Relaxed structures: InAs0.9375Sb0.0625/AlAs0.5Sb0.5 on InAs(001)

Each layer is strained to the substrate's lattice, and an alloy is one quasirandom cell.

Bulk AlAs0.5Sb0.5, strained in its (001) plane (AlAs0.5Sb0.5), relaxed in r2SCAN+rVV10:
{"group": "C2", "cell": {"a": 12.172, "b": 12.172, "c": 11.458, "beta": 90.0}, "sites": [["Al", "2a", 0, 0.2483, 0], ["Al", "2a", 0, 0.7644, 0], ["Al", "2b", 0, 0.2366, 0.5], ["Al", "2b", 0, 0.7501, 0.5], ["Al", "4c", 0.0054, 0.007, 0.7604], ["Al", "4c", 0.0076, 0.4919, 0.7607], ["Al", "4c", 0.236, 0.2499, 0.7514], ["Al", "4c", 0.2419, 0.0071, 0.5102], ["Al", "4c", 0.2432, 0.9941, 0.008], ["Al", "4c", 0.2491, 0.2503, 0.2304], ["As", "4c", 0.1198, 0.1253, 0.6311], ["As", "4c", 0.1214, 0.1248, 0.1194], ["As", "4c", 0.125, 0.8796, 0.8799], ["As", "4c", 0.1256, 0.3703, 0.8818], ["Sb", "4c", 0.1251, 0.3714, 0.3705], ["Sb", "4c", 0.1256, 0.8787, 0.3695], ["Sb", "4c", 0.128, 0.6252, 0.1203], ["Sb", "4c", 0.1297, 0.6247, 0.6302]]}

A superlattice of the two layers (24 Al, 37 As, 24 In and 11 Sb atoms), relaxed in r2SCAN:
96
Lattice="8.6069 0 0 0 8.6069 0 0 0 35.6256" pbc="T T T"
In 8.582 0.01 0.714
In 4.301 4.225 0.734
In 0.002 4.295 0.677
In 4.328 0.069 0.775
As 2.138 4.291 2.248
As 6.468 4.292 2.247
As 2.138 0.01 2.253
As 6.47 0.012 2.3
In 2.143 2.151 3.801
In 6.464 2.166 3.816
In 6.455 6.442 3.801
In 2.153 6.454 3.787
As 0.004 2.155 5.332
As 4.3 2.155 5.341
As 0.004 6.451 5.339
As 4.3 6.451 5.342
In 0 0.015 6.862
In 4.304 0 6.886
In 0.002 4.288 6.868
In 4.302 4.303 6.891
As 2.137 0.021 8.415
As 6.471 0.021 8.416
As 2.137 4.282 8.416
As 6.471 4.282 8.418
In 2.064 6.454 9.909
In 6.543 6.455 9.916
In 2.15 2.154 9.997
In 6.458 2.152 10.002
As 0.005 2.156 11.548
As 0.004 6.452 11.547
Sb 4.3 6.451 11.547
As 4.3 2.156 11.551
In 0.015 0.004 13.09
In 0 4.3 13.105
In 4.29 0.086 13.175
In 4.303 4.218 13.191
As 6.476 0.013 14.64
As 2.132 0.014 14.696
As 2.132 4.29 14.694
As 6.476 4.29 14.689
In 6.466 2.126 16.206
In 2.14 2.154 16.248
In 2.15 6.453 16.229
In 6.459 6.481 16.188
As 4.323 2.138 17.776
As 8.586 2.136 17.774
As 4.325 6.471 17.769
As 8.588 6.469 17.773
Al 8.514 4.288 19.033
Al 8.595 0.014 19.092
Al 4.404 4.307 19.051
Al 4.314 8.605 19.108
As 2.137 0.015 20.43
As 6.467 0.009 20.434
Sb 2.144 4.298 20.486
As 6.471 4.291 20.451
Al 6.465 2.135 21.802
Al 6.535 6.465 21.75
Al 2.146 2.028 21.907
Al 2.052 6.589 21.861
As 4.341 2.101 23.193
As 8.573 2.115 23.192
As 8.562 6.498 23.209
Sb 4.33 6.485 23.264
Al 8.595 4.296 24.485
Al 8.499 0.015 24.595
Al 4.308 4.157 24.604
Al 4.427 0.128 24.715
Sb 2.121 0.041 26.103
As 6.503 0.052 26.095
Sb 2.11 4.256 26.102
Sb 6.491 4.271 26.11
Al 6.465 6.59 27.487
Al 6.572 2.036 27.608
Al 2.151 6.456 27.606
Al 2.016 2.143 27.728
Sb 4.335 2.117 29.103
As 8.555 2.106 29.121
Sb 4.35 6.496 29.11
Sb 8.567 6.484 29.111
Al 8.48 4.181 30.504
Al 8.592 0.108 30.619
Al 4.449 4.299 30.612
Al 4.309 0.012 30.726
As 2.11 0.046 32.003
As 6.491 0.034 32.018
Sb 2.122 4.277 31.959
As 6.504 4.265 32.023
Al 6.579 6.463 33.302
Al 6.465 2.138 33.414
Al 2.015 6.56 33.356
Al 2.149 2.067 33.471
As 4.321 2.127 34.747
Sb 4.312 6.47 34.709
As 8.595 2.134 34.756
As 8.586 6.476 34.76
